Relaxed structures from a DFT study of Al on Ti's site in TiSi2 (Fddd)

They can include metastable forms and reference structures, such as a clean host or a free molecule. Learned potentials proposed many of the starting structures, and made any amorphous part.

A periodic cell (AlSi64Ti31), relaxed in PBEsol:
96
Lattice="0 8.1787 -8.4994 0 -8.1787 -8.4994 -9.5211 8.1787 0" pbc="T T T"
Si -1.191 -0.703 -14.876
Ti -1.191 2.047 -14.876
Si -3.579 3.387 -14.877
Si -5.951 4.806 -14.877
Ti -8.334 6.143 -14.875
Si -8.324 8.885 -14.877
Si -2.388 1.338 -12.759
Si -4.762 2.757 -12.759
Ti -7.152 4.082 -12.753
Ti -2.387 4.087 -12.758
Si -9.52 5.424 -12.753
Si -4.766 5.423 -12.753
Si -7.138 6.848 -12.753
Ti -9.516 8.186 -12.758
Si -7.141 9.515 -12.758
Si -9.516 10.934 -12.759
Si -2.38 -1.329 -12.747
Si -1.193 -4.805 -10.613
Ti -1.19 -2.043 -10.626
Si -3.565 -0.704 -10.622
Si -5.952 0.699 -10.626
Si -1.193 0.72 -10.639
Ti -8.333 2.044 -10.617
Ti -3.57 2.044 -10.635
Si -5.952 3.373 -10.626
Si -1.19 3.373 -10.639
Si -8.334 4.797 -10.622
Si -3.57 4.797 -10.63
Ti -5.952 6.136 -10.626
Ti -1.192 6.135 -10.626
Si -8.334 7.474 -10.63
Si -3.569 7.474 -10.622
Si -5.952 8.899 -10.626
Ti -8.334 10.228 -10.634
Si -8.339 12.976 -10.622
Si -2.388 -5.423 -8.493
Ti -4.758 -4.083 -8.504
Si -2.381 -2.756 -8.505
Si -4.76 -1.337 -8.501
Si 0.001 -1.331 -8.499
Ti -7.145 -0.003 -8.504
Ti -2.371 0.007 -8.496
Si -9.516 1.338 -8.493
Si -4.769 1.341 -8.516
Si -7.141 2.757 -8.493
Si -2.391 2.788 -8.539
Ti -9.516 4.086 -8.494
Ti -4.752 4.082 -8.499
Ti -0.011 4.087 -8.496
Si -7.138 5.423 -8.499
Si -2.384 5.423 -8.499
Si -4.765 6.848 -8.499
Si -0.002 6.849 -8.505
Ti -7.151 8.189 -8.499
Ti -2.387 8.185 -8.495
Si -9.513 9.483 -8.539
Si -4.762 9.515 -8.494
Si -7.135 10.93 -8.516
Si -7.144 13.608 -8.502
Si -1.191 -3.384 -6.376
Ti -3.569 -2.05 -6.375
Si -1.191 -0.797 -6.376
Si -5.953 -0.713 -6.377
Si -3.625 0.666 -6.393
Ti -5.927 2.047 -6.376
Al -1.191 2.046 -6.374
Si -8.324 3.387 -6.375
Si -3.624 3.428 -6.359
Si -5.953 4.806 -6.375
Si -1.191 4.888 -6.376
Ti -8.334 6.129 -6.377
Ti -3.569 6.143 -6.377
Si -5.951 7.466 -6.375
Si -8.279 8.845 -6.36
Si -3.579 8.885 -6.375
Ti -5.976 10.225 -6.376
Si -8.279 11.607 -6.394
Si -2.383 -1.331 -4.253
Ti -4.752 0.01 -4.254
Ti -0.011 0.007 -4.257
Ti -2.371 4.087 -4.256
Si -4.76 5.43 -4.251
Si -7.143 6.842 -4.251
Si -0.002 -2.756 -4.248
Si -2.392 1.304 -4.214
Si -4.769 2.752 -4.236
Ti -7.145 4.096 -4.248
Ti -4.758 8.176 -4.248
Si -7.135 9.52 -4.236
Si -9.512 10.967 -4.213
Si -1.189 0.72 -2.113
Ti -3.57 2.049 -2.118
Si -5.952 3.394 -2.126
Si -3.565 4.797 -2.131
Ti -5.952 6.136 -2.126
Si -8.339 7.474 -2.131
